Relaxed structures from a DFT study of a neutral Sn atom on Si's site in clean Si(001)-2×1, strained by −3.0% in its plane

They can include metastable forms and reference structures, such as a clean host or a free molecule. Learned potentials proposed many of the starting structures, and made any amorphous part.

A slab (H32Si223Sn), relaxed in r2SCAN+rVV10 with the first 64 atoms held:
256
Lattice="14.9135 0 0 0 14.9135 0 0 0 32.5" pbc="T T F"
H 1.111 1.864 6
H 2.618 1.864 6
H 4.839 1.864 6
H 6.346 1.864 6
H 8.568 1.864 6
H 10.074 1.864 6
H 12.296 1.864 6
H 13.803 1.864 6
H 1.111 5.593 6
H 2.618 5.593 6
H 4.839 5.593 6
H 6.346 5.593 6
H 8.568 5.593 6
H 10.074 5.593 6
H 12.296 5.593 6
H 13.803 5.593 6
H 1.111 9.321 6
H 2.618 9.321 6
H 4.839 9.321 6
H 6.346 9.321 6
H 8.568 9.321 6
H 10.074 9.321 6
H 12.296 9.321 6
H 13.803 9.321 6
H 1.111 13.049 6
H 2.618 13.049 6
H 4.839 13.049 6
H 6.346 13.049 6
H 8.568 13.049 6
H 10.074 13.049 6
H 12.296 13.049 6
H 13.803 13.049 6
Si 0 1.864 6.993
Si 3.728 1.864 6.993
Si 7.457 1.864 6.993
Si 11.185 1.864 6.993
Si 0 5.593 6.993
Si 3.728 5.593 6.993
Si 7.457 5.593 6.993
Si 11.185 5.593 6.993
Si 0 9.321 6.993
Si 3.728 9.321 6.993
Si 7.457 9.321 6.993
Si 11.185 9.321 6.993
Si 0 13.049 6.993
Si 3.728 13.049 6.993
Si 7.457 13.049 6.993
Si 11.185 13.049 6.993
Si 0 0 8.38
Si 3.728 0 8.38
Si 7.457 0 8.38
Si 11.185 0 8.38
Si 0 3.728 8.38
Si 3.728 3.728 8.38
Si 7.457 3.728 8.38
Si 11.185 3.728 8.38
Si 0 7.457 8.38
Si 3.728 7.457 8.38
Si 7.457 7.457 8.38
Si 11.185 7.457 8.38
Si 0 11.185 8.38
Si 3.728 11.185 8.38
Si 7.457 11.185 8.38
Si 11.185 11.185 8.38
Si 1.864 0 9.765
Si 5.593 0 9.772
Si 9.321 0 9.765
Si 13.049 0 9.772
Si 1.864 3.728 9.764
Si 5.593 3.729 9.771
Si 9.321 3.729 9.764
Si 13.049 3.729 9.771
Si 1.864 7.457 9.764
Si 5.593 7.457 9.771
Si 9.321 7.457 9.764
Si 13.049 7.457 9.771
Si 1.864 11.185 9.764
Si 5.592 11.185 9.771
Si 9.321 11.185 9.764
Si 13.049 11.185 9.771
Si 9.321 1.865 11.15
Si 1.865 5.593 11.149
Si 9.321 5.593 11.149
Si 1.864 9.321 11.15
Si 9.321 9.321 11.149
Si 9.321 13.049 11.149
Si 1.865 1.864 11.151
Si 5.593 1.865 11.162
Si 13.049 1.865 11.163
Si 5.593 5.593 11.163
Si 13.049 5.593 11.163
Si 5.593 9.321 11.163
Si 13.049 9.321 11.163
Si 1.865 13.049 11.15
Si 5.593 13.049 11.163
Si 13.049 13.049 11.163
Si 0.007 1.866 12.545
Si 3.722 1.865 12.546
Si 7.465 1.865 12.545
Si 11.177 1.865 12.545
Si 0.008 5.593 12.544
Si 3.721 5.594 12.545
Si 7.465 5.593 12.545
Si 11.177 5.594 12.545
Si 0.007 9.32 12.544
Si 3.721 9.321 12.545
Si 7.465 9.32 12.545
Si 11.177 9.321 12.545
Si 0.007 13.047 12.545
Si 3.722 13.049 12.546
Si 7.465 13.048 12.545
Si 11.177 13.049 12.545
Si 0.007 -0.001 13.931
Si 3.715 0.001 13.935
Si 7.466 0 13.933
Si 11.167 0.001 13.934
Si 0.017 3.73 13.935
Si 3.72 3.73 13.934
Si 7.475 3.729 13.935
Si 11.175 3.73 13.935
Si 0.009 7.456 13.933
Si 3.712 7.457 13.935
Si 7.466 7.456 13.935
Si 11.166 7.457 13.936
Si 0.017 11.182 13.935
Si 3.72 11.184 13.935
Si 7.475 11.184 13.935
Si 11.175 11.185 13.935
Si 1.858 0 15.342
Si 5.592 0 15.301
Si 9.315 0 15.349
Si 13.044 0 15.296
Si 1.87 3.731 15.349
Si 5.598 3.731 15.299
Si 13.053 3.731 15.299
Si 1.859 7.457 15.348
Si 5.589 7.457 15.299
Si 13.044 7.457 15.297
Si 1.87 11.182 15.349
Si 5.598 11.183 15.299
Si 13.052 11.182 15.299
Si 9.326 3.73 15.351
Si 9.315 7.457 15.352
Si 9.326 11.183 15.351
Si 1.863 1.863 16.741
Si 5.597 1.867 16.679
Si 9.32 1.864 16.748
Si 13.049 1.865 16.674
Si 1.865 5.595 16.75
Si 5.594 5.594 16.681
Si 13.046 5.595 16.68
Si 1.865 9.318 16.75
Si 5.594 9.32 16.681
Si 13.046 9.318 16.68
Si 5.597 13.047 16.679
Si 9.32 13.049 16.748
Si 13.049 13.048 16.674
Si 1.863 13.051 16.741
Si 9.32 5.594 16.753
Si 9.32 9.32 16.753
Si 3.762 1.861 18.094
Si 7.424 1.872 18.107
Si 11.221 1.863 18.099
Si 14.879 1.865 18.097
Si 3.766 5.598 18.104
Si 7.421 5.593 18.11
Si 11.219 5.599 18.109
Si 14.877 5.593 18.101
Si 3.765 9.315 18.105
Si 7.42 9.321 18.11
Si 11.219 9.312 18.109
Si 14.876 9.322 18.101
Si 7.424 13.042 18.107
Si 11.221 13.049 18.099
Si 14.879 13.05 18.097
Si 3.762 13.053 18.094
Si 3.805 0 19.488
Si 7.422 0 19.484
Si 11.269 -0.001 19.489
Si 14.879 0.001 19.484
Si 3.759 3.726 19.479
Si 7.384 3.734 19.508
Si 11.22 3.728 19.486
Si 14.837 3.727 19.489
Si 3.813 7.457 19.507
Si 7.424 7.457 19.5
Si 11.254 7.456 19.515
Si 14.875 7.457 19.488
Si 3.759 11.189 19.479
Si 7.384 11.181 19.507
Si 11.221 11.184 19.485
Si 14.836 11.188 19.489
Si 1.886 0.002 20.767
Si 1.842 3.73 20.767
Si 9.31 3.736 20.784
Si 1.883 7.458 20.77
Si 9.332 7.454 20.802
Si 1.842 11.188 20.767
Si 9.311 11.173 20.783
Si 9.347 14.912 20.759
Si 5.619 0 20.976
Si 13.083 0 20.982
Si 5.551 3.724 20.979
Si 13.022 3.723 20.976
Si 5.631 7.457 21.004
Si 13.08 7.457 20.992
Si 5.551 11.19 20.979
Si 13.022 11.19 20.976
Si 1.863 1.866 22.135
Si 9.326 1.858 22.13
Si 1.858 5.594 22.137
Si 1.859 9.324 22.136
Si 1.863 13.051 22.137
Si 9.327 13.051 22.129
Si 9.32 5.589 22.179
Si 9.319 9.32 22.177
Si 5.586 1.859 22.404
Si 13.049 1.864 22.406
Si 5.579 5.578 22.415
Si 13.048 5.58 22.404
Si 5.579 9.337 22.414
Si 13.047 9.333 22.403
Si 13.049 13.05 22.407
Si 5.586 13.055 22.404
Si 3.633 1.747 23.699
Si 11.093 1.751 23.694
Si 0.092 1.98 23.696
Si 7.55 1.954 23.679
Si 7.526 5.356 23.691
Si 0.087 5.468 23.698
Si 3.625 5.71 23.701
Si 11.118 5.72 23.732
Si 3.625 9.206 23.701
Si 11.117 9.198 23.729
Si 0.088 9.439 23.696
Si 7.525 9.559 23.691
Si 0.09 12.929 23.698
Si 7.551 12.961 23.677
Si 3.633 13.17 23.7
Si 11.093 13.167 23.694
Si 8.467 0.001 24.422
Si 2.727 3.727 24.447
Si 10.186 3.731 24.446
Si 0.982 7.454 24.444
Si 2.726 11.189 24.446
Si 10.184 11.187 24.443
Si 0.992 14.911 24.443
Sn 8.453 7.457 24.757
Si 3.191 0.002 25.235
Si 10.659 0.002 25.235
Si 0.526 3.724 25.237
Si 7.984 3.654 25.241
Si 3.184 7.458 25.236
Si 0.526 11.184 25.236
Si 7.983 11.262 25.24
Si 10.993 7.459 25.345

A slab (H32Si223Sn), relaxed in r2SCAN+rVV10 with the first 64 atoms held:
256
Lattice="14.9135 0 0 0 14.9135 0 0 0 32.5" pbc="T T F"
H 1.111 1.864 6
H 2.618 1.864 6
H 4.839 1.864 6
H 6.346 1.864 6
H 8.568 1.864 6
H 10.074 1.864 6
H 12.296 1.864 6
H 13.803 1.864 6
H 1.111 5.593 6
H 2.618 5.593 6
H 4.839 5.593 6
H 6.346 5.593 6
H 8.568 5.593 6
H 10.074 5.593 6
H 12.296 5.593 6
H 13.803 5.593 6
H 1.111 9.321 6
H 2.618 9.321 6
H 4.839 9.321 6
H 6.346 9.321 6
H 8.568 9.321 6
H 10.074 9.321 6
H 12.296 9.321 6
H 13.803 9.321 6
H 1.111 13.049 6
H 2.618 13.049 6
H 4.839 13.049 6
H 6.346 13.049 6
H 8.568 13.049 6
H 10.074 13.049 6
H 12.296 13.049 6
H 13.803 13.049 6
Si 0 1.864 6.993
Si 3.728 1.864 6.993
Si 7.457 1.864 6.993
Si 11.185 1.864 6.993
Si 0 5.593 6.993
Si 3.728 5.593 6.993
Si 7.457 5.593 6.993
Si 11.185 5.593 6.993
Si 0 9.321 6.993
Si 3.728 9.321 6.993
Si 7.457 9.321 6.993
Si 11.185 9.321 6.993
Si 0 13.049 6.993
Si 3.728 13.049 6.993
Si 7.457 13.049 6.993
Si 11.185 13.049 6.993
Si 0 0 8.38
Si 3.728 0 8.38
Si 7.457 0 8.38
Si 11.185 0 8.38
Si 0 3.728 8.38
Si 3.728 3.728 8.38
Si 7.457 3.728 8.38
Si 11.185 3.728 8.38
Si 0 7.457 8.38
Si 3.728 7.457 8.38
Si 7.457 7.457 8.38
Si 11.185 7.457 8.38
Si 0 11.185 8.38
Si 3.728 11.185 8.38
Si 7.457 11.185 8.38
Si 11.185 11.185 8.38
Si 1.864 0 9.764
Si 5.593 0 9.771
Si 9.321 0 9.764
Si 13.049 0 9.771
Si 1.864 3.728 9.765
Si 5.593 3.729 9.771
Si 9.321 3.729 9.764
Si 13.049 3.729 9.771
Si 1.864 7.457 9.765
Si 5.593 7.457 9.771
Si 9.321 7.457 9.764
Si 13.049 7.457 9.771
Si 1.864 11.186 9.765
Si 5.593 11.185 9.771
Si 9.321 11.185 9.764
Si 13.049 11.185 9.771
Si 9.321 1.864 11.149
Si 9.321 5.593 11.15
Si 9.321 9.321 11.149
Si 9.321 13.049 11.149
Si 1.864 1.863 11.15
Si 5.593 1.864 11.162
Si 13.048 1.864 11.162
Si 1.864 5.593 11.15
Si 5.593 5.593 11.163
Si 13.049 5.593 11.163
Si 1.864 9.321 11.15
Si 5.593 9.321 11.163
Si 13.049 9.321 11.163
Si 5.593 13.049 11.162
Si 13.048 13.049 11.162
Si 1.864 13.05 11.151
Si 0.006 1.863 12.544
Si 3.722 1.864 12.545
Si 7.465 1.864 12.545
Si 11.177 1.865 12.545
Si 0.007 5.592 12.545
Si 3.722 5.593 12.546
Si 7.465 5.593 12.545
Si 11.177 5.593 12.545
Si 0.007 9.32 12.545
Si 3.721 9.321 12.545
Si 7.465 9.32 12.545
Si 11.177 9.321 12.545
Si 0.006 13.05 12.545
Si 7.465 13.049 12.545
Si 11.177 13.05 12.545
Si 3.722 13.05 12.545
Si 0.012 0 13.935
Si 3.723 0.001 13.935
Si 7.475 0 13.935
Si 11.174 0.001 13.934
Si 0.008 3.727 13.933
Si 3.712 3.728 13.934
Si 7.466 3.728 13.934
Si 11.166 3.728 13.935
Si 0.017 7.456 13.935
Si 3.722 7.457 13.935
Si 7.476 7.456 13.936
Si 11.176 7.457 13.934
Si 0.008 11.185 13.933
Si 3.712 11.186 13.934
Si 7.466 11.185 13.934
Si 11.166 11.186 13.935
Si 1.868 0 15.342
Si 5.601 0 15.302
Si 13.048 0 15.303
Si 1.859 3.728 15.347
Si 5.589 3.728 15.298
Si 13.044 3.726 15.297
Si 1.87 7.457 15.348
Si 5.6 7.457 15.3
Si 13.053 7.457 15.299
Si 1.859 11.185 15.347
Si 5.589 11.185 15.298
Si 13.044 11.187 15.297
Si 9.325 0 15.35
Si 9.315 3.728 15.351
Si 9.327 7.457 15.351
Si 9.315 11.185 15.351
Si 1.861 1.861 16.742
Si 5.596 1.867 16.681
Si 13.042 1.866 16.682
Si 1.867 5.592 16.746
Si 5.597 5.592 16.679
Si 13.05 5.59 16.675
Si 1.867 9.321 16.746
Si 5.597 9.322 16.679
Si 13.05 9.323 16.676
Si 5.596 13.047 16.681
Si 13.042 13.048 16.681
Si 1.861 13.052 16.742
Si 9.319 1.864 16.75
Si 9.322 5.592 16.751
Si 9.322 9.321 16.751
Si 9.319 13.05 16.75
Si 3.76 1.862 18.095
Si 7.424 1.868 18.11
Si 11.213 1.869 18.111
Si 14.877 1.859 18.098
Si 3.767 5.59 18.1
Si 7.424 5.595 18.107
Si 11.224 5.586 18.102
Si 14.879 5.593 18.097
Si 3.767 9.324 18.1
Si 7.424 9.32 18.108
Si 11.223 9.326 18.103
Si 14.88 9.321 18.098
Si 7.423 13.047 18.11
Si 11.214 13.044 18.111
Si 3.76 13.051 18.095
Si 14.876 13.055 18.097
Si 3.756 0 19.485
Si 7.369 0 19.496
Si 11.21 -0.001 19.494
Si 14.827 0 19.495
Si 3.805 3.722 19.487
Si 7.432 3.734 19.501
Si 11.255 3.732 19.508
Si 14.882 3.725 19.48
Si 3.77 7.457 19.485
Si 7.382 7.457 19.501
Si 11.229 7.456 19.48
Si 14.841 7.457 19.488
Si 3.805 11.192 19.486
Si 7.432 11.181 19.501
Si 11.255 11.181 19.508
Si 14.881 11.189 19.48
Si 1.836 0.001 20.769
Si 1.886 3.728 20.765
Si 9.343 3.749 20.809
Si 1.848 7.458 20.764
Si 9.315 7.455 20.764
Si 1.886 11.189 20.765
Si 9.343 11.164 20.808
Si 9.286 14.911 20.774
Si 5.551 0 20.985
Si 13.011 -0.001 20.987
Si 5.618 3.72 20.976
Si 13.086 3.721 20.978
Si 5.563 7.457 20.989
Si 13.026 7.456 20.976
Si 5.618 11.195 20.976
Si 13.086 11.192 20.978
Si 1.859 1.866 22.137
Si 1.869 5.594 22.132
Si 1.868 9.323 22.131
Si 1.86 13.05 22.138
Si 9.309 1.862 22.15
Si 9.322 5.63 22.175
Si 9.323 9.281 22.172
Si 9.309 13.049 22.154
Si 5.588 1.862 22.412
Si 13.046 1.863 22.412
Si 5.586 5.579 22.397
Si 13.065 5.587 22.392
Si 5.586 9.335 22.396
Si 13.065 9.326 22.392
Si 13.046 13.05 22.413
Si 5.588 13.052 22.413
Si 0.089 1.745 23.701
Si 7.534 1.725 23.717
Si 3.63 1.982 23.698
Si 11.089 1.975 23.702
Si 3.638 5.469 23.696
Si 11.128 5.482 23.699
Si 0.099 5.71 23.691
Si 7.525 5.677 23.698
Si 0.098 9.202 23.69
Si 7.526 9.241 23.694
Si 3.637 9.443 23.693
Si 11.126 9.429 23.696
Si 3.631 12.93 23.7
Si 11.09 12.936 23.706
Si 0.089 13.167 23.701
Si 7.533 13.193 23.721
Si 2.729 -0.001 24.444
Si 0.994 3.727 24.443
Si 8.446 3.706 24.409
Si 2.742 7.456 24.436
Si 0.994 11.184 24.443
Si 8.447 11.212 24.409
Si 10.181 -0.001 24.457
Si 10.315 7.456 24.531
Si 0.529 -0.001 25.237
Si 3.194 3.727 25.236
Si 10.64 3.731 25.219
Si 0.54 7.456 25.227
Si 3.194 11.183 25.236
Si 10.641 11.178 25.219
Si 7.982 0.003 25.266
Sn 7.895 7.461 25.64

A slab (H32Si223Sn), relaxed in r2SCAN+rVV10 with the first 64 atoms held:
256
Lattice="14.9135 0 0 0 14.9135 0 0 0 32.5" pbc="T T F"
H 1.111 1.864 6
H 2.618 1.864 6
H 4.839 1.864 6
H 6.346 1.864 6
H 8.568 1.864 6
H 10.074 1.864 6
H 12.296 1.864 6
H 13.803 1.864 6
H 1.111 5.593 6
H 2.618 5.593 6
H 4.839 5.593 6
H 6.346 5.593 6
H 8.568 5.593 6
H 10.074 5.593 6
H 12.296 5.593 6
H 13.803 5.593 6
H 1.111 9.321 6
H 2.618 9.321 6
H 4.839 9.321 6
H 6.346 9.321 6
H 8.568 9.321 6
H 10.074 9.321 6
H 12.296 9.321 6
H 13.803 9.321 6
H 1.111 13.049 6
H 2.618 13.049 6
H 4.839 13.049 6
H 6.346 13.049 6
H 8.568 13.049 6
H 10.074 13.049 6
H 12.296 13.049 6
H 13.803 13.049 6
Si 0 1.864 6.993
Si 3.728 1.864 6.993
Si 7.457 1.864 6.993
Si 11.185 1.864 6.993
Si 0 5.593 6.993
Si 3.728 5.593 6.993
Si 7.457 5.593 6.993
Si 11.185 5.593 6.993
Si 0 9.321 6.993
Si 3.728 9.321 6.993
Si 7.457 9.321 6.993
Si 11.185 9.321 6.993
Si 0 13.049 6.993
Si 3.728 13.049 6.993
Si 7.457 13.049 6.993
Si 11.185 13.049 6.993
Si 0 0 8.38
Si 3.728 0 8.38
Si 7.457 0 8.38
Si 11.185 0 8.38
Si 0 3.728 8.38
Si 3.728 3.728 8.38
Si 7.457 3.728 8.38
Si 11.185 3.728 8.38
Si 0 7.457 8.38
Si 3.728 7.457 8.38
Si 7.457 7.457 8.38
Si 11.185 7.457 8.38
Si 0 11.185 8.38
Si 3.728 11.185 8.38
Si 7.457 11.185 8.38
Si 11.185 11.185 8.38
Si 1.865 0 9.764
Si 5.593 0 9.772
Si 9.321 0 9.764
Si 13.049 0 9.771
Si 1.864 3.729 9.764
Si 5.593 3.729 9.771
Si 9.321 3.729 9.764
Si 13.049 3.728 9.772
Si 1.864 7.457 9.764
Si 5.593 7.456 9.771
Si 9.321 7.457 9.764
Si 13.049 7.456 9.772
Si 1.864 11.186 9.765
Si 5.593 11.185 9.771
Si 9.321 11.185 9.764
Si 13.049 11.185 9.771
Si 1.865 1.865 11.148
Si 9.321 1.864 11.149
Si 9.32 5.593 11.149
Si 1.865 9.321 11.149
Si 9.321 9.321 11.149
Si 9.32 13.049 11.149
Si 5.594 1.864 11.162
Si 13.049 1.864 11.163
Si 1.864 5.593 11.151
Si 5.593 5.592 11.163
Si 13.049 5.592 11.164
Si 5.593 9.321 11.162
Si 13.049 9.321 11.163
Si 1.865 13.05 11.152
Si 5.593 13.049 11.163
Si 13.048 13.049 11.163
Si 0.009 1.865 12.543
Si 3.722 1.864 12.544
Si 7.465 1.864 12.545
Si 11.177 1.865 12.545
Si 0.007 5.592 12.546
Si 3.721 5.593 12.547
Si 7.465 5.591 12.546
Si 11.176 5.593 12.546
Si 0.009 9.321 12.544
Si 3.722 9.321 12.544
Si 7.465 9.32 12.545
Si 11.177 9.321 12.546
Si 0.006 13.049 12.545
Si 3.722 13.05 12.548
Si 7.464 13.048 12.546
Si 11.175 13.051 12.545
Si 0.009 0.001 13.932
Si 3.715 0.003 13.935
Si 7.466 0 13.934
Si 11.165 0.001 13.935
Si 0.017 3.726 13.935
Si 3.72 3.727 13.935
Si 7.475 3.727 13.936
Si 11.174 3.729 13.935
Si 0.009 7.457 13.934
Si 3.712 7.458 13.935
Si 7.466 7.456 13.935
Si 11.165 7.457 13.935
Si 0.018 11.185 13.934
Si 3.722 11.183 13.935
Si 7.475 11.184 13.936
Si 11.174 11.187 13.934
Si 5.591 0.002 15.302
Si 13.044 0.008 15.294
Si 1.87 3.724 15.349
Si 5.598 3.725 15.3
Si 13.053 3.73 15.297
Si 1.859 7.455 15.348
Si 5.589 7.456 15.299
Si 13.043 7.461 15.297
Si 1.871 11.183 15.348
Si 5.599 11.182 15.301
Si 13.052 11.188 15.295
Si 1.86 14.91 15.345
Si 9.314 0.002 15.352
Si 9.325 3.728 15.353
Si 9.314 7.457 15.352
Si 9.325 11.184 15.352
Si 1.859 1.857 16.745
Si 5.598 1.865 16.686
Si 13.038 1.869 16.681
Si 1.865 5.59 16.746
Si 5.591 5.59 16.677
Si 13.05 5.596 16.673
Si 1.86 9.319 16.746
Si 5.596 9.317 16.684
Si 13.04 9.326 16.677
Si 1.876 13.048 16.746
Si 5.597 13.049 16.677
Si 9.322 13.05 16.749
Si 13.059 13.057 16.668
Si 9.318 1.865 16.754
Si 9.319 5.593 16.752
Si 9.318 9.32 16.753
Si 3.76 1.842 18.097
Si 7.425 1.87 18.12
Si 11.212 1.874 18.116
Si 14.87 1.867 18.098
Si 3.763 5.582 18.101
Si 7.416 5.587 18.105
Si 11.224 5.601 18.099
Si 14.878 5.594 18.097
Si 3.761 9.312 18.098
Si 7.424 9.317 18.115
Si 11.215 9.323 18.11
Si 14.869 9.328 18.096
Si 3.774 13.04 18.108
Si 7.421 13.046 18.105
Si 11.232 13.063 18.088
Si 14.889 13.053 18.093
Si 11.269 0 19.495
Si 14.89 0.001 19.483
Si 3.748 3.705 19.476
Si 7.38 3.737 19.514
Si 11.203 3.748 19.499
Si 14.822 3.731 19.487
Si 3.796 7.448 19.488
Si 7.423 7.445 19.499
Si 11.258 7.455 19.501
Si 14.864 7.462 19.479
Si 3.775 11.171 19.493
Si 7.383 11.186 19.502
Si 11.23 11.207 19.476
Si 14.846 11.194 19.485
Si 3.821 14.901 19.505
Si 7.429 14.909 19.497
Si 1.895 -0.001 20.771
Si 9.351 0.014 20.777
Si 1.828 3.715 20.761
Si 9.294 3.798 20.807
Si 1.869 7.461 20.758
Si 9.342 7.463 20.789
Si 1.85 11.179 20.768
Si 9.315 11.23 20.761
Si 13.092 0.001 20.977
Si 5.54 3.686 20.976
Si 13.01 3.742 20.983
Si 5.61 7.451 20.978
Si 13.074 7.456 20.99
Si 5.571 11.159 20.999
Si 13.03 11.203 20.968
Si 5.637 14.897 21.004
Si 1.874 1.861 22.147
Si 9.34 1.899 22.112
Si 1.788 5.59 22.108
Si 1.875 9.316 22.14
Si 9.348 9.358 22.097
Si 1.873 13.045 22.133
Si 9.316 5.645 22.226
Si 9.325 13.073 22.173
Si 5.609 1.845 22.438
Si 13.066 1.869 22.389
Si 5.446 5.567 22.352
Si 13.021 5.596 22.428
Si 5.609 9.29 22.43
Si 13.069 9.343 22.383
Si 5.606 13.022 22.425
Si 13.058 13.055 22.409
Si 3.645 1.73 23.721
Si 11.11 1.782 23.659
Si 7.606 1.858 23.681
Si 0.093 1.979 23.701
Si 0.058 5.471 23.7
Si 3.534 5.699 23.661
Si 3.643 9.176 23.71
Si 11.116 9.255 23.656
Si 0.097 9.442 23.694
Si 7.611 9.372 23.655
Si 7.541 12.825 23.747
Si 0.103 12.929 23.693
Si 3.639 13.146 23.699
Si 11.117 13.2 23.724
Si 11.099 5.745 23.765
Sn 7.36 5.338 24.029
Si 2.699 3.702 24.442
Si 0.976 7.451 24.44
Si 2.738 11.162 24.444
Si 10.196 11.218 24.439
Si 8.497 14.785 24.408
Si 0.998 14.911 24.446
Si 10.22 3.732 24.493
Si 8.554 7.472 24.562
Si 10.679 0.047 25.231
Si 0.505 3.725 25.239
Si 3.173 7.427 25.236
Si 0.538 11.183 25.234
Si 3.195 14.89 25.24
Si 10.774 7.549 25.264
Si 8.006 11.083 25.253
Si 8.12 3.354 25.474
